Relaxed structures: Pnnm Ti2Se(110) on F-43m AlP(110)

2 cells of Ti2Se(110) on 6 of AlP(110), with [001] along [1-1-2]; the film is strained by +1.6% and −2.5% in the plane and +0.5% along its normal. The learned potential PET-MAD placed the film on the substrate, for up to three pairs of terminations. DFT then relaxed up to 6 Å on each side of the interface, with the rest of the substrate held and the rest of the film rigid, and the same atoms of each slab alone.

The interface (60 Al, 60 P, 48 Se and 96 Ti atoms), relaxed in r2SCAN+rVV10:
264
Lattice="3.8633 5.4636 0 -15.4534 10.9272 0 0 0 50.4" pbc="T T F"
P -0.005 1.223 6.975
P -7.732 6.686 6.975
P -3.868 6.686 6.975
P -0.005 6.686 6.975
P -11.595 12.15 6.975
P -7.732 12.15 6.975
Al -1.936 2.326 7.583
Al -9.663 7.79 7.583
Al -5.799 7.79 7.583
Al -1.936 7.79 7.583
Al -13.526 13.253 7.583
Al -9.663 13.253 7.583
Al -0.001 0.003 8.997
Al -7.728 5.466 8.997
Al -3.864 5.466 8.997
Al -0.001 5.466 8.997
Al -11.591 10.93 8.997
Al -7.728 10.93 8.997
P -5.797 4.099 9.092
P -1.934 4.099 9.092
P 1.93 4.099 9.092
P -13.524 9.562 9.092
P -9.66 9.562 9.092
P -5.797 9.562 9.092
P 0 1.342 10.991
Al -1.93 2.717 11.029
P -7.727 6.806 10.991
P -3.863 6.806 10.991
P 0 6.806 10.991
Al -9.657 8.181 11.029
Al -5.794 8.181 11.029
Al -1.93 8.181 11.029
P -11.59 12.269 10.991
P -7.727 12.269 10.991
Al -13.52 13.644 11.029
Al -9.657 13.644 11.029
Al 0 0 12.937
P -5.795 4.098 12.937
P -1.932 4.098 12.937
P 1.932 4.098 12.937
Al -7.727 5.464 12.937
Al -3.863 5.464 12.937
Al 0 5.464 12.937
P -13.522 9.561 12.937
P -9.658 9.561 12.937
P -5.795 9.561 12.937
Al -11.59 10.927 12.937
Al -7.727 10.927 12.937
P 0 1.366 14.869
Al -1.932 2.732 14.869
Al 1.932 2.732 14.869
P -7.727 6.83 14.869
P -3.863 6.83 14.869
P 0 6.83 14.869
Al -9.658 8.195 14.869
Al -5.795 8.195 14.869
Al -1.932 8.195 14.869
P -11.59 12.293 14.869
P -7.727 12.293 14.869
Al -9.658 13.659 14.869
Al 0 0 16.8
P -5.795 4.098 16.8
P -1.932 4.098 16.8
P 1.932 4.098 16.8
Al -7.727 5.464 16.8
Al -3.863 5.464 16.8
Al 0 5.464 16.8
P -13.522 9.561 16.8
P -9.658 9.561 16.8
P -5.795 9.561 16.8
Al -11.59 10.927 16.8
Al -7.727 10.927 16.8
P 0 1.366 18.732
Al -1.932 2.732 18.732
Al 1.932 2.732 18.732
P -7.727 6.83 18.732
P -3.863 6.83 18.732
P 0 6.83 18.732
Al -9.658 8.195 18.732
Al -5.795 8.195 18.732
Al -1.932 8.195 18.732
P -11.59 12.293 18.732
P -7.727 12.293 18.732
Al -9.658 13.659 18.732
P -1.98 4.08 20.623
P 1.895 4.126 20.63
Al -0.064 5.447 20.641
Al -11.578 10.925 20.645
Al -11.583 16.343 20.624
Al -3.894 5.441 20.67
P -13.489 9.545 20.71
P -5.789 9.537 20.653
P -1.969 9.528 20.731
P -9.607 9.624 20.675
Al -3.884 10.919 20.656
Al -7.664 10.981 20.691
P -0.02 1.348 22.488
Al -2 2.648 22.483
Al 1.858 2.77 22.544
Al -5.717 8.077 22.51
P -11.618 12.399 22.481
P -0.086 6.76 22.593
P -7.748 6.868 22.578
P -7.582 12.388 22.621
P -3.853 6.648 22.692
Al -2 8.139 22.692
Al -9.576 8.408 22.692
Al -9.609 13.634 22.662
Al -3.903 10.785 24.339
Al -0.267 5.248 24.403
P -5.737 9.335 24.446
P -2.014 3.702 24.535
P 1.821 4.112 24.498
Al -0.665 0.565 24.612
P -9.436 10.009 24.618
Al -7.217 11.154 24.653
Al -11.491 11.625 24.674
Al -3.836 5.302 24.757
P -2.046 9.305 24.835
P -9.639 14.544 24.954
Ti -11.293 9.322 25.926
Ti -9.264 12.287 25.915
Ti -11.848 14.195 25.949
Ti -13.813 11.282 26.037
Ti -4.153 8.804 26.335
Ti -6.048 5.962 26.352
Ti -0.973 2.291 26.7
Ti 1.119 5.049 26.804
Se 0.405 7.466 27.092
Se -8.075 7.306 27.223
Se -1.444 4.811 27.261
Ti -8.733 9.801 27.335
Se 1.559 2.514 27.421
Ti -3.577 6.263 27.425
Ti -1.628 8.959 27.373
Se -6.115 10.028 27.437
Ti -6.813 12.49 27.407
Se 3.532 5.278 27.508
Ti -11.586 11.801 27.555
Ti -9.64 14.512 27.653
Se -10.989 9.353 28.458
Se -9.078 12.076 28.468
Ti -3.083 3.814 28.933
Se -5.427 5.485 28.932
Se -3.505 8.242 28.938
Ti -1.133 6.596 28.984
Ti -6.178 8.007 28.966
Ti -4.21 10.785 28.975
Ti -0.001 3.654 29.227
Ti 1.937 6.451 29.213
Ti -14.481 11.863 29.404
Ti -12.576 14.595 29.401
Ti -8.989 7.988 29.731
Ti -7.074 10.709 29.771
Se -12.032 12.177 30.123
Se -10.11 14.905 30.151
Ti -9.958 10.686 30.374
Ti -8.026 13.419 30.38
Ti -3.741 6.345 30.622
Ti -1.81 9.076 30.621
Se -1.664 4.856 30.84
Se 0.275 7.596 30.85
Ti -6.594 6.297 31.214
Ti -4.668 9.034 31.215
Ti -1.141 2.417 31.576
Ti 0.79 5.148 31.576
Ti 1.728 2.457 31.757
Ti 3.66 5.189 31.757
Se -10.147 8.785 32.039
Ti -7.525 8.991 31.982
Ti -12.531 10.494 32.035
Se -8.216 11.517 32.039
Ti -5.593 11.723 31.982
Ti -10.6 13.226 32.035
Se -4.651 4.935 32.542
Se -2.72 7.667 32.542
Ti -2.172 5.23 33.322
Ti -0.241 7.961 33.322
Se 0.112 3.606 33.571
Se 2.044 6.338 33.571
Se -7.54 6.948 33.565
Se -5.609 9.68 33.565
Ti -10.098 10.805 33.582
Ti -8.166 13.537 33.582
Ti -4.959 7.19 33.719
Ti -3.027 9.922 33.719
Se -12.242 12.338 33.8
Se -10.31 15.07 33.8
Ti 0.661 1.181 34.099
Ti 2.593 3.913 34.099
Ti -9.453 8.299 34.669
Ti -7.521 11.031 34.669
Ti -1.901 2.974 34.972
Ti 0.03 5.706 34.972
Ti -4.367 4.708 35.134
Ti -2.435 7.44 35.134
Ti -12.264 10.309 35.439
Ti -10.333 13.04 35.439
Ti -6.926 6.502 36.006
Ti -4.994 9.233 36.006
Se -7.545 9.002 36.305
Se -5.614 11.734 36.305
Ti 0.622 3.231 36.389
Ti 2.554 5.963 36.389
Se -4.446 6.804 36.538
Se -2.515 9.536 36.538
Ti -9.688 10.539 36.518
Se -14.179 11.663 36.54
Ti -7.756 13.271 36.518
Se -12.247 14.395 36.54
Ti -2.166 5.19 36.785
Ti -0.235 7.921 36.785
Se -1.62 2.757 37.567
Se 0.312 5.489 37.567
Ti -9.188 8.115 38.069
Se -11.564 9.82 38.067
Ti -7.256 10.847 38.069
Ti -12.26 12.348 38.116
Se -9.633 12.552 38.067
Ti -10.328 15.08 38.116
Ti -6.07 7.966 38.351
Ti -4.138 10.697 38.351
Ti -5.13 5.246 38.509
Ti -3.198 7.978 38.509
Ti 0.334 1.389 38.879
Ti 2.265 4.121 38.879
Se -2.674 5.558 39.266
Se -0.743 8.29 39.266
Ti -0.591 4.085 39.479
Ti 1.341 6.816 39.479
Ti -9.82 10.631 39.763
Ti -7.889 13.363 39.763
Se -7.764 9.159 39.87
Se -5.833 11.891 39.87
Ti -12.744 10.64 40.334
Ti -10.812 13.372 40.334
Ti -7.272 6.763 40.733
Ti -5.34 9.494 40.733
Ti -4.395 6.774 40.818
Ti -2.464 9.506 40.818
Se -0.82 2.199 41.114
Se 1.111 4.931 41.114
Ti -13.653 13.326 41.15
Ti -11.721 16.058 41.15
Ti -3.236 3.909 41.159
Ti -1.304 6.641 41.159
Se -10.65 9.16 41.897
Se -8.719 11.892 41.897
Ti -8.115 9.416 42.227
Ti -6.184 12.147 42.227
Ti -11.202 11.598 42.313
Ti -9.27 14.33 42.313
Ti -0.8 4.235 42.615
Ti 1.131 6.967 42.615
Se -6.053 7.95 42.755
Se -4.121 10.682 42.755
Ti -5.439 5.465 42.861
Ti -3.507 8.197 42.861
Se -13.647 11.277 42.866
Se -11.715 14.009 42.866
Se -2.893 5.713 42.99
Se -0.961 8.445 42.99
Ti -0.181 1.744 43.523
Ti 1.75 4.476 43.523

The strained slab of Pnnm Ti2Se(110) alone (48 Se and 96 Ti atoms), relaxed in r2SCAN+rVV10:
144
Lattice="3.8633 5.4636 0 -15.4534 10.9272 0 0 0 30.72" pbc="T T F"
Ti -11.407 9.663 6.541
Ti -9.475 12.395 6.541
Ti -13.59 11.211 6.608
Ti -11.658 13.943 6.608
Ti -6.13 5.946 7.112
Ti -4.202 8.674 7.112
Se -1.492 4.707 7.572
Se 0.439 7.439 7.572
Ti -0.879 2.224 7.668
Ti 1.053 4.956 7.668
Se -8.13 7.351 7.805
Se -6.199 10.083 7.805
Se 1.667 2.472 8.001
Se 3.599 5.204 8.001
Ti -3.601 6.203 8.026
Ti -1.67 8.935 8.025
Ti -8.813 9.88 7.955
Ti -6.882 12.612 7.955
Ti -11.588 11.842 8.293
Ti -9.656 14.574 8.293
Se -11.028 9.396 9.081
Se -9.097 12.128 9.081
Ti -3.068 3.771 9.445
Ti -1.136 6.503 9.445
Se -5.49 5.491 9.545
Ti -6.191 8.032 9.491
Se -3.558 8.223 9.545
Ti -4.26 10.764 9.491
Ti 0.021 3.634 9.78
Ti 1.952 6.365 9.78
Ti -14.461 11.828 9.988
Ti -12.53 14.56 9.988
Ti -9.03 7.984 10.284
Ti -7.098 10.716 10.284
Se -12.043 12.169 10.771
Se -10.111 14.9 10.771
Ti -9.969 10.693 10.989
Ti -8.038 13.425 10.989
Ti -3.76 6.321 11.188
Ti -1.828 9.052 11.188
Se -1.671 4.828 11.376
Se 0.261 7.559 11.376
Ti -6.624 6.292 11.799
Ti -4.692 9.023 11.799
Ti -1.15 2.4 12.162
Ti 0.781 5.132 12.162
Ti 1.719 2.44 12.342
Ti 3.651 5.172 12.342
Se -10.156 8.769 12.625
Ti -7.534 8.975 12.568
Ti -12.54 10.478 12.621
Se -8.225 11.501 12.625
Ti -5.603 11.707 12.568
Ti -10.609 13.21 12.621
Se -4.66 4.919 13.128
Se -2.729 7.65 13.128
Ti -2.182 5.213 13.908
Ti -0.25 7.945 13.908
Se 0.103 3.59 14.156
Se 2.035 6.322 14.156
Se -7.549 6.932 14.15
Se -5.618 9.664 14.15
Ti -10.107 10.789 14.168
Ti -8.176 13.52 14.168
Ti -4.968 7.174 14.304
Ti -3.036 9.905 14.304
Se -12.251 12.322 14.385
Se -10.319 15.054 14.385
Ti 0.652 1.165 14.684
Ti 2.584 3.897 14.684
Ti -9.462 8.283 15.254
Ti -7.53 11.015 15.254
Ti -1.91 2.958 15.558
Ti 0.021 5.689 15.558
Ti -4.376 4.692 15.719
Ti -2.444 7.424 15.719
Ti -12.273 10.292 16.024
Ti -10.342 13.024 16.024
Ti -6.935 6.485 16.592
Ti -5.003 9.217 16.592
Se -7.554 8.986 16.891
Se -5.623 11.718 16.891
Ti 0.613 3.215 16.975
Ti 2.545 5.947 16.975
Se -4.455 6.788 17.123
Se -2.524 9.52 17.123
Ti -9.697 10.523 17.104
Se -14.188 11.647 17.126
Ti -7.765 13.255 17.104
Se -12.256 14.378 17.126
Ti -2.175 5.173 17.371
Ti -0.244 7.905 17.371
Se -1.629 2.74 18.152
Se 0.303 5.472 18.152
Ti -9.197 8.099 18.655
Se -11.573 9.803 18.653
Ti -7.266 10.831 18.655
Ti -12.269 12.332 18.702
Se -9.641 12.535 18.653
Ti -10.337 15.064 18.702
Ti -6.079 7.949 18.936
Ti -4.147 10.681 18.936
Ti -5.139 5.23 19.094
Ti -3.208 7.961 19.094
Ti 0.325 1.373 19.464
Ti 2.256 4.104 19.464
Se -2.683 5.542 19.851
Se -0.752 8.274 19.851
Ti -0.6 4.068 20.065
Ti 1.332 6.8 20.065
Ti -9.829 10.615 20.348
Ti -7.898 13.346 20.348
Se -7.773 9.143 20.455
Se -5.842 11.875 20.455
Ti -12.753 10.624 20.919
Ti -10.821 13.356 20.919
Ti -7.281 6.746 21.319
Ti -5.349 9.478 21.319
Ti -4.404 6.758 21.404
Ti -2.473 9.49 21.404
Se -0.829 2.183 21.699
Ti -3.245 3.893 21.744
Se 1.102 4.915 21.699
Ti -1.313 6.625 21.744
Ti -13.662 13.309 21.736
Ti -11.73 16.041 21.736
Se -10.659 9.144 22.483
Se -8.728 11.876 22.483
Ti -8.124 9.399 22.813
Ti -6.193 12.131 22.813
Ti -11.211 11.582 22.899
Ti -9.279 14.314 22.899
Ti -0.809 4.219 23.2
Ti 1.123 6.951 23.2
Se -6.062 7.934 23.341
Se -4.13 10.665 23.341
Ti -5.448 5.449 23.446
Ti -3.516 8.181 23.446
Se -13.656 11.261 23.451
Se -11.724 13.992 23.451
Se -2.902 5.697 23.576
Se -0.97 8.428 23.576
Ti -0.19 1.728 24.108
Ti 1.742 4.459 24.108

The interface (60 Al, 60 P, 48 Se and 96 Ti atoms), relaxed in r2SCAN+rVV10:
264
Lattice="3.8633 5.4636 0 -15.4534 10.9272 0 0 0 50.4" pbc="T T F"
P -0.005 1.223 6.873
P -7.732 6.686 6.873
P -3.868 6.686 6.873
P -0.005 6.686 6.873
P -11.595 12.15 6.873
P -7.732 12.15 6.873
Al -1.936 2.326 7.481
Al -9.663 7.79 7.481
Al -5.799 7.79 7.481
Al -1.936 7.79 7.481
Al -13.526 13.253 7.481
Al -9.663 13.253 7.481
Al -0.001 0.003 8.895
Al -7.728 5.466 8.895
Al -3.864 5.466 8.895
Al -0.001 5.466 8.895
Al -11.591 10.93 8.895
Al -7.728 10.93 8.895
P -5.797 4.099 8.99
P -1.934 4.099 8.99
P 1.93 4.099 8.99
P -13.524 9.562 8.99
P -9.66 9.562 8.99
P -5.797 9.562 8.99
P 0 1.342 10.889
Al -1.93 2.717 10.927
P -7.727 6.806 10.889
P -3.863 6.806 10.889
P 0 6.806 10.889
Al -9.657 8.181 10.927
Al -5.794 8.181 10.927
Al -1.93 8.181 10.927
P -11.59 12.269 10.889
P -7.727 12.269 10.889
Al -13.52 13.644 10.927
Al -9.657 13.644 10.927
Al 0 0 12.835
P -5.795 4.098 12.835
P -1.932 4.098 12.835
P 1.932 4.098 12.835
Al -7.727 5.464 12.835
Al -3.863 5.464 12.835
Al 0 5.464 12.835
P -13.522 9.561 12.835
P -9.658 9.561 12.835
P -5.795 9.561 12.835
Al -11.59 10.927 12.835
Al -7.727 10.927 12.835
P 0 1.366 14.767
Al -1.932 2.732 14.767
Al 1.932 2.732 14.767
P -7.727 6.83 14.767
P -3.863 6.83 14.767
P 0 6.83 14.767
Al -9.658 8.195 14.767
Al -5.795 8.195 14.767
Al -1.932 8.195 14.767
P -11.59 12.293 14.767
P -7.727 12.293 14.767
Al -9.658 13.659 14.767
Al 0 0 16.699
P -5.795 4.098 16.699
P -1.932 4.098 16.699
P 1.932 4.098 16.699
Al -7.727 5.464 16.699
Al -3.863 5.464 16.699
Al 0 5.464 16.699
P -13.522 9.561 16.699
P -9.658 9.561 16.699
P -5.795 9.561 16.699
Al -11.59 10.927 16.699
Al -7.727 10.927 16.699
P 0 1.366 18.63
Al -1.932 2.732 18.63
Al 1.932 2.732 18.63
P -7.727 6.83 18.63
P -3.863 6.83 18.63
P 0 6.83 18.63
Al -9.658 8.195 18.63
Al -5.795 8.195 18.63
Al -1.932 8.195 18.63
P -11.59 12.293 18.63
P -7.727 12.293 18.63
Al -9.658 13.659 18.63
P -5.755 4.111 20.494
Al -7.684 5.462 20.543
Al -3.845 5.468 20.53
P -9.674 9.586 20.515
P -5.803 9.625 20.54
Al -7.756 10.929 20.5
P -1.932 4.066 20.589
Al 0.03 5.403 20.553
Al 3.826 5.479 20.629
P -13.548 9.588 20.609
Al -11.612 10.961 20.59
P 1.94 4.015 20.666
P -3.888 7.048 22.308
Al -9.536 8.13 22.349
P -7.745 12.441 22.3
Al -1.846 8.18 22.369
Al -1.949 2.672 22.52
P 0.004 6.73 22.521
P -7.618 6.784 22.474
Al -5.831 8.351 22.511
P -11.567 12.297 22.572
Al -9.686 13.777 22.626
P -0.039 1.293 22.666
Al 1.9 2.686 22.714
Al -3.993 5.506 23.965
Al -7.747 11.023 24.078
P -5.675 4.021 24.243
P -9.499 9.308 24.323
P -2.224 4.127 24.38
Al -0.127 5.265 24.392
Al -11.424 10.788 24.385
Al -7.458 5.564 24.545
P -5.75 9.683 24.545
P -9.719 14.979 24.727
Al -0.076 0.062 24.782
P 1.771 3.909 24.779
Ti -5.731 12.141 25.901
Ti -7.714 9.449 26.082
Ti -4.139 3.217 26.249
Ti -2.275 5.64 26.52
Se -4.85 5.67 26.701
Se -2.859 8.168 26.732
Ti -10.116 13.435 26.775
Se 0.25 6.125 26.946
Se -11.43 8.096 26.919
Ti -12.169 10.533 26.937
Ti -7.015 6.977 26.991
Ti -5 9.709 26.969
Se -9.579 10.914 27.003
Se -1.62 3.197 27.143
Ti 0.455 1.7 27.218
Ti 2.427 4.56 27.168
Se -12.476 12.957 27.809
Se -14.457 10.224 27.948
Ti -6.413 4.585 28.444
Se -8.872 6.284 28.499
Ti -4.498 7.365 28.533
Se -6.901 9.002 28.516
Ti -9.585 8.866 28.578
Ti -7.641 11.563 28.59
Ti -3.354 4.471 28.738
Ti -1.38 7.221 28.763
Ti -0.469 4.516 28.983
Ti -2.397 1.752 29.06
Ti -12.438 8.805 29.279
Ti -10.511 11.568 29.317
Se 0.077 2.064 29.712
Se 1.985 4.788 29.685
Ti -13.309 11.506 29.889
Ti -11.411 14.221 29.904
Ti -7.137 7.123 30.175
Ti -5.178 9.858 30.165
Se -5.035 5.659 30.373
Se -3.08 8.398 30.39
Ti -9.985 7.085 30.783
Ti -8.043 9.82 30.788
Ti -4.515 3.252 31.139
Ti -2.595 5.987 31.146
Ti -1.639 3.272 31.33
Ti 0.29 5.995 31.326
Ti -10.898 9.787 31.532
Ti -8.966 12.519 31.532
Ti -0.451 0.362 31.585
Ti 1.481 3.094 31.585
Se -13.52 9.581 31.589
Se -11.588 12.313 31.589
Se -8.024 5.731 32.092
Se -6.092 8.462 32.092
Ti -5.545 6.025 32.872
Ti -3.613 8.757 32.872
Se -3.26 4.402 33.12
Se -1.328 7.134 33.12
Se -10.913 7.744 33.114
Se -8.981 10.476 33.114
Ti -13.471 11.601 33.132
Ti -11.539 14.332 33.132
Se -0.161 2.207 33.349
Se 1.771 4.939 33.349
Ti -8.332 7.986 33.268
Ti -6.4 10.717 33.268
Ti -2.711 1.977 33.648
Ti -0.78 4.709 33.648
Ti -12.825 9.095 34.218
Ti -10.894 11.827 34.218
Ti -5.274 3.77 34.522
Ti -3.342 6.501 34.522
Ti -7.74 5.504 34.683
Ti -5.808 8.236 34.683
Ti -0.183 0.177 34.988
Ti 1.748 2.909 34.988
Ti -10.298 7.297 35.556
Ti -8.366 10.029 35.556
Ti -2.751 4.027 35.939
Ti -0.819 6.759 35.939
Se -10.918 9.798 35.855
Se -8.986 12.53 35.855
Se -2.098 1.532 36.09
Se -0.166 4.263 36.09
Se -7.819 7.6 36.087
Se -5.887 10.332 36.087
Ti -13.06 11.335 36.068
Ti -11.129 14.067 36.068
Ti -5.539 5.985 36.335
Ti -3.607 8.717 36.335
Se -4.992 3.552 37.116
Se -3.06 6.284 37.116
Ti -12.561 8.911 37.619
Se -14.937 10.616 37.617
Ti -10.629 11.643 37.619
Se -13.005 13.347 37.617
Ti -0.179 2.217 37.666
Ti 1.753 4.949 37.666
Ti -9.442 8.761 37.9
Ti -7.511 11.493 37.9
Ti -8.505 6.067 38.083
Ti -6.573 8.799 38.083
Ti -3.039 2.186 38.446
Ti -1.107 4.917 38.446
Se -6.04 6.364 38.825
Se -4.108 9.096 38.825
Ti -3.953 4.876 39.049
Ti -2.021 7.608 39.049
Ti -13.195 11.428 39.229
Ti -11.263 14.159 39.229
Se -11.123 9.948 39.446
Se -9.192 12.68 39.446
Ti -0.629 0.489 39.942
Ti 1.302 3.22 39.942
Ti -10.637 7.56 40.261
Ti -8.706 10.292 40.261
Ti -7.754 7.57 40.404
Ti -5.822 10.301 40.404
Se -4.167 2.981 40.685
Ti -1.521 3.161 40.728
Ti -6.599 4.708 40.721
Se -2.235 5.712 40.685
Ti 0.411 5.893 40.728
Ti -4.667 7.44 40.721
Se -14.097 10.012 41.123
Se -12.165 12.744 41.123
Ti -11.633 10.316 41.887
Ti -9.701 13.048 41.887
Ti -4.152 5.022 42.185
Ti -2.22 7.754 42.185
Ti -14.412 12.28 42.18
Ti -12.48 15.012 42.18
Se -9.383 8.722 42.299
Se -7.451 11.454 42.299
Se -1.516 1.112 42.441
Se 0.415 3.843 42.441
Ti -8.804 6.262 42.486
Ti -6.872 8.994 42.486
Se -6.259 6.513 42.567
Se -4.327 9.245 42.567
Ti -3.514 2.518 43.083
Ti -1.582 5.25 43.083
Ti -11.566 8.22 43.582
Ti -13.72 9.753 43.63
Ti -9.634 10.952 43.582
Ti -11.788 12.485 43.63

The strained slab of Pnnm Ti2Se(110) alone (48 Se and 96 Ti atoms), relaxed in r2SCAN+rVV10:
144
Lattice="3.8633 5.4636 0 -15.4534 10.9272 0 0 0 30.72" pbc="T T F"
Ti -9.422 6.768 6.542
Ti -7.511 9.464 6.54
Se -4.808 5.53 7.088
Se -2.88 8.264 7.088
Ti -4.198 3.047 7.23
Ti -2.265 5.78 7.231
Se -11.418 8.145 7.242
Se -9.482 10.874 7.242
Se -1.635 3.284 7.39
Se 0.297 6.015 7.39
Ti -6.922 7.025 7.475
Ti -4.995 9.759 7.469
Ti -11.962 10.583 7.756
Ti -10.038 13.307 7.76
Ti 0.404 1.826 7.861
Ti 2.343 4.566 7.861
Se -12.531 13.026 8.243
Se -14.453 10.289 8.252
Ti -6.432 4.63 8.921
Ti -4.5 7.362 8.921
Ti -9.502 8.842 8.941
Ti -7.571 11.576 8.943
Se -8.823 6.319 8.986
Se -6.891 9.051 8.986
Ti -3.338 4.49 9.285
Ti -1.407 7.223 9.285
Ti -2.389 1.767 9.437
Ti -0.458 4.5 9.437
Ti -12.373 8.816 9.767
Ti -10.44 11.547 9.768
Se 0.041 2.097 10.237
Se 1.972 4.828 10.237
Ti -13.342 11.546 10.351
Ti -11.41 14.277 10.351
Ti -7.12 7.168 10.638
Ti -5.189 9.899 10.639
Se -5.043 5.699 10.838
Se -3.112 8.431 10.839
Ti -9.98 7.132 11.241
Ti -8.047 9.865 11.241
Ti -4.538 3.292 11.628
Ti -2.607 6.023 11.628
Ti -1.659 3.305 11.809
Ti 0.273 6.037 11.809
Ti -10.899 9.821 12.009
Ti -8.967 12.552 12.009
Ti -0.452 0.396 12.062
Ti 1.48 3.128 12.062
Se -13.521 9.614 12.067
Se -11.589 12.346 12.067
Se -8.025 5.764 12.57
Se -6.093 8.496 12.57
Ti -5.546 6.059 13.349
Ti -3.614 8.791 13.349
Se -3.261 4.436 13.598
Se -1.329 7.168 13.598
Se -10.914 7.778 13.592
Se -8.982 10.509 13.592
Ti -13.472 11.634 13.609
Ti -11.54 14.366 13.609
Ti -8.332 8.019 13.746
Ti -6.401 10.751 13.746
Se -0.162 2.241 13.827
Se 1.77 4.972 13.827
Ti -2.712 2.01 14.126
Ti -0.781 4.742 14.126
Ti -12.826 9.129 14.696
Ti -10.895 11.86 14.696
Ti -5.275 3.803 14.999
Ti -3.343 6.535 14.999
Ti -7.741 5.538 15.161
Ti -5.809 8.27 15.161
Ti -0.184 0.211 15.466
Ti 1.747 2.943 15.466
Ti -10.299 7.331 16.033
Ti -8.367 10.063 16.033
Se -10.919 9.832 16.332
Se -8.987 12.564 16.332
Ti -2.752 4.061 16.416
Ti -0.82 6.792 16.416
Ti -13.061 11.369 16.545
Ti -11.13 14.101 16.545
Se -2.099 1.565 16.567
Se -0.167 4.297 16.567
Se -7.82 7.634 16.565
Se -5.888 10.366 16.565
Ti -5.54 6.019 16.812
Ti -3.608 8.751 16.812
Se -4.993 3.586 17.594
Se -3.061 6.318 17.594
Ti -0.18 2.251 18.143
Ti 1.752 4.982 18.143
Ti -12.562 8.944 18.096
Se -14.938 10.649 18.094
Ti -10.63 11.676 18.096
Se -13.006 13.381 18.094
Ti -9.443 8.795 18.378
Ti -7.511 11.527 18.378
Ti -8.506 6.1 18.561
Ti -6.574 8.832 18.561
Ti -3.04 2.219 18.923
Ti -1.108 4.951 18.923
Se -6.041 6.398 19.302
Se -4.109 9.129 19.302
Ti -3.954 4.91 19.527
Ti -2.022 7.642 19.527
Ti -13.195 11.461 19.706
Ti -11.264 14.193 19.706
Se -11.124 9.982 19.924
Se -9.193 12.713 19.924
Ti -0.63 0.522 20.419
Ti 1.301 3.254 20.419
Ti -10.638 7.594 20.738
Ti -8.707 10.325 20.738
Ti -7.755 7.603 20.881
Ti -5.823 10.335 20.881
Se -4.167 3.014 21.163
Ti -1.522 3.195 21.205
Ti -6.6 4.742 21.199
Se -2.236 5.746 21.163
Ti 0.41 5.926 21.205
Ti -4.668 7.474 21.199
Se -14.098 10.046 21.6
Se -12.166 12.777 21.6
Ti -11.633 10.35 22.365
Ti -9.702 13.081 22.365
Ti -4.153 5.056 22.663
Ti -2.221 7.788 22.663
Ti -14.413 12.313 22.658
Ti -12.481 15.045 22.658
Se -9.383 8.756 22.776
Se -7.452 11.488 22.776
Se -1.517 1.145 22.918
Se 0.415 3.877 22.918
Ti -8.805 6.296 22.964
Se -6.26 6.546 23.044
Ti -6.873 9.028 22.964
Se -4.328 9.278 23.044
Ti -3.514 2.552 23.56
Ti -1.583 5.284 23.56
Ti -11.567 8.254 24.059
Ti -13.721 9.787 24.108
Ti -9.635 10.985 24.059
Ti -11.789 12.518 24.108
